Relaxed structures from a DFT study of interstitial H in amorphous In-Ga-Zn oxide (In:Ga:Zn = 2:2:1)

They can include metastable forms and reference structures, such as a clean host or a free molecule. Learned potentials proposed many of the starting structures, and made any amorphous part.

A periodic cell (Ga28HIn28O98Zn14, charge -1), relaxed in HSE06:
169
Lattice="12.9176 0 0 0 12.9176 0 0 0 12.9176" pbc="T T T"
O 4.908 0.8 0.195
O 0.834 11.483 0.232
Ga 8.561 11.606 0.227
Ga 9.154 3.434 0.435
Ga 1.415 6.803 0.398
In 1.157 0.6 0.472
O 3.879 3.788 0.615
O 0.915 2.643 0.677
In 4.374 5.843 0.693
In 9.167 6.503 0.66
O 1.948 8.553 0.732
Ga 11.821 11.131 0.883
O 10.682 2.378 1.03
In 12.186 3.968 0.99
O 7.652 0.031 1.088
O 11.887 0.108 1.122
O 12.593 6.292 1.052
O 9.945 10.749 1.094
O 10.165 4.801 1.422
Ga 3.747 9.376 1.353
O 7.662 2.79 1.488
O 4.905 7.829 1.486
Ga 6.711 7.871 1.547
O 4.837 11.134 1.542
O 2.396 5.817 1.746
Zn 4.172 0.133 1.903
In 2.303 3.627 1.939
O 7.57 6.346 2.199
O 10.217 7.622 2.212
O 2.295 0.486 2.259
Zn 9.463 9.357 2.313
Zn 1.121 9.262 2.43
O 12.384 10.267 2.458
O 7.508 9.159 2.57
O 0.412 4.269 2.748
In 6.967 4.323 2.718
Ga 11.811 6.89 2.7
O 5.077 5.121 2.835
In 7.396 1.048 2.908
In 11.305 1.21 2.943
O 2.889 9.797 2.907
In 6.25 10.7 2.951
Zn 10.085 4.561 3.335
O 5.333 0.551 3.38
O 9.381 0.646 3.459
O 0.34 7.738 3.588
O 3.097 2.74 3.733
Ga 1.978 1.244 3.903
O 10.96 3.002 3.914
In 1.65 6.106 3.874
O 9.815 10.441 3.934
O 11.503 5.704 4.111
Zn 8.121 6.838 4.085
Ga 11.717 10.712 4.094
O 7.336 12.005 4.113
O 0.222 1.796 4.191
O 6.825 2.719 4.179
O 8.398 4.829 4.216
O 3.375 7.234 4.152
Zn 4.929 2.194 4.344
Ga 4.847 6.198 4.308
Ga 12.611 3.724 4.458
Ga 9.143 12.106 4.476
O 11.834 12.505 4.46
O 6.281 7.26 4.723
O 5.272 10.268 4.711
In 3.511 9.229 4.831
O 1.348 4.447 5.112
O 9.403 7.471 5.297
In 5.489 12.283 5.453
O 1.86 0.398 5.556
O 11.69 9.683 5.596
O 1.691 9.817 5.591
Ga 12.893 0.479 5.78
In 8.201 3.415 5.76
Zn 3.069 3.678 5.804
In 9.395 9.407 5.81
O 4.411 5.312 5.948
Zn 10.561 5.94 5.895
In 0.219 8.257 6.001
O 4.374 2.216 6.213
O 1.581 6.735 6.227
O 9.49 11.69 6.222
O 11.916 4.146 6.33
Ga 6.232 7.966 6.422
O 6.933 0.625 6.472
O 9.515 2.018 6.523
O 4.433 8.374 6.839
O 7.429 9.292 6.813
O 9.296 4.827 6.993
In 3.393 0.351 7.069
O 12.258 1.522 7.208
O 6.613 3.597 7.177
O 11.835 6.886 7.18
Ga 1.329 10.65 7.203
O -0.001 11.931 7.15
Ga 10.942 2.9 7.299
In 0.618 5.067 7.308
Zn 11.141 11.121 7.346
Ga 5.936 1.902 7.393
Ga 5.59 5.076 7.404
O 6.845 6.446 7.385
In 8.807 0.283 7.549
In 3.245 6.76 7.52
O 2.384 3.929 7.589
H 6.286 10.521 7.57
O 10.143 9.483 7.827
O 0.639 9.128 7.966
O 5.593 11.05 8.008
O 2.762 11.379 8.03
Ga 8.339 5.695 8.298
Ga 10.793 7.82 8.349
O 4.845 1.026 8.6
O 1.992 1.108 8.828
O 4.618 5.785 8.774
O 9.126 7.254 8.839
In 8.17 9.281 8.791
O 10.639 12.471 8.766
O 7.659 1.42 8.909
O 1.707 6.299 8.915
O 8.052 11.463 8.87
In 12.581 0.386 8.979
In 4.075 10.108 9.008
Ga 2.017 2.979 9.096
O 10.474 3.127 9.099
O 0.302 3.758 9.183
In 6.322 12.664 9.332
O 7.743 4.635 9.711
In 0.762 7.939 9.676
Zn 8.633 2.821 9.824
O 11.658 8.18 9.919
O 3.77 8.297 9.862
O 6.617 8.652 10.103
Zn 9.471 11.712 10.14
Zn 5.33 7.042 10.172
O 0.824 11.984 10.195
Ga 2.53 12.803 10.214
Ga 11.873 3.272 10.309
O 4.051 11.722 10.433
O 2.869 3.631 10.58
Zn 2.302 5.466 10.67
O 12.1 1.477 10.807
O 9.148 9.649 10.784
O 1.595 9.358 10.903
O 6.662 12.692 11.304
Ga 6.853 4.656 11.375
Ga 10.724 8.885 11.364
O 6.011 2.991 11.539
O 0.724 6.55 11.488
Ga 0.601 10.734 11.52
Ga 3.073 8.529 11.642
Ga 7.518 9.092 11.641
O 2.497 0.909 11.751
O 8.932 2.255 11.832
O 11.606 4.226 11.846
O 5.633 5.946 11.78
Zn 11.839 6.137 11.901
O 9.658 12.361 11.873
In 3.972 2.456 11.963
O 3.094 6.711 12.113
O 11.834 10.166 12.079
O 10.409 7.311 12.156
In 10.742 1.085 12.333
In 5.205 11.618 12.354
In 6.975 1.431 12.532
O 4.146 9.723 12.47
O 8.227 4.856 12.587
O 7.122 10.51 12.711
O 7.67 7.824 12.902
